Relaxed structures from a DFT study of gaseous CoCp(C2H4)2; name: (cyclopentadienyl)bis(ethylene)cobalt

They can include metastable forms and fragments. An ion may have rearranged or come apart. Learned potentials proposed many of the starting structures.

The neutral form of CoCp(C2H4)2 (9 C, 1 Co and 13 H atoms, singlet), relaxed in ωB97X-D3(BJ):
23
pbc="F F F"
Co -0.027 0.039 0.015
C 0.483 -1.799 0.892
C -0.262 -2.002 -0.301
C 0.469 -1.445 -1.402
C 1.65 -0.868 -0.889
C 1.646 -1.063 0.531
H 0.198 -2.111 1.895
H -1.227 -2.501 -0.374
H 0.153 -1.446 -2.444
H 2.412 -0.341 -1.461
H 2.414 -0.707 1.217
C -1.579 0.759 -1.048
C -2.007 0.348 0.223
H -1.486 1.822 -1.284
H -1.754 0.119 -1.917
H -2.518 -0.61 0.35
H -2.25 1.088 0.988
C 0.334 1.451 1.402
C 0.789 1.873 0.145
H 1.038 1.063 2.144
H -0.573 1.881 1.832
H 1.854 1.813 -0.1
H 0.243 2.636 -0.415

The cation of CoCp(C2H4)2 (9 C, 1 Co and 13 H atoms, charge +1, doublet), relaxed in ωB97X-D3(BJ):
23
pbc="F F F"
Co -0.087 -0.03 0.185
C 0.589 -1.912 0.905
C -0.252 -2.067 -0.224
C 0.391 -1.441 -1.365
C 1.571 -0.847 -0.92
C 1.669 -1.086 0.51
H 0.391 -2.279 1.913
H -1.183 -2.632 -0.255
H 0.004 -1.429 -2.384
H 2.282 -0.289 -1.527
H 2.479 -0.746 1.156
C -1.7 0.892 -0.936
C -2.209 0.196 0.126
H -1.501 1.965 -0.868
H -1.704 0.467 -1.943
H -2.656 -0.791 -0.005
H -2.404 0.688 1.086
C 0.331 1.753 1.309
C 1.053 1.9 0.16
H 0.799 1.364 2.22
H -0.647 2.228 1.426
H 2.111 1.634 0.126
H 0.672 2.463 -0.697

The anion of CoCp(C2H4)2 (9 C, 1 Co and 13 H atoms, charge -1, doublet), relaxed in ωB97X-D3(BJ):
23
pbc="F F F"
Co 0.169 0.084 -0.105
C -0.677 -1.818 0.828
C -1.608 -1.385 -0.156
C -2.211 -0.176 0.31
C -1.615 0.164 1.543
C -0.638 -0.833 1.853
H -0.045 -2.706 0.767
H -1.857 -1.911 -1.08
H -2.954 0.415 -0.229
H -1.814 1.064 2.128
H -0.008 -0.858 2.745
C -0.064 1.741 -1.29
C 0.525 2.102 -0.054
H -1.128 1.943 -1.469
H 0.546 1.691 -2.201
H -0.084 2.584 0.722
H 1.596 2.336 0.001
C 1.56 -0.855 -1.296
C 2.142 -0.499 -0.058
H 1.795 -0.282 -2.202
H 1.25 -1.891 -1.483
H 2.286 -1.258 0.722
H 2.834 0.35 0.004
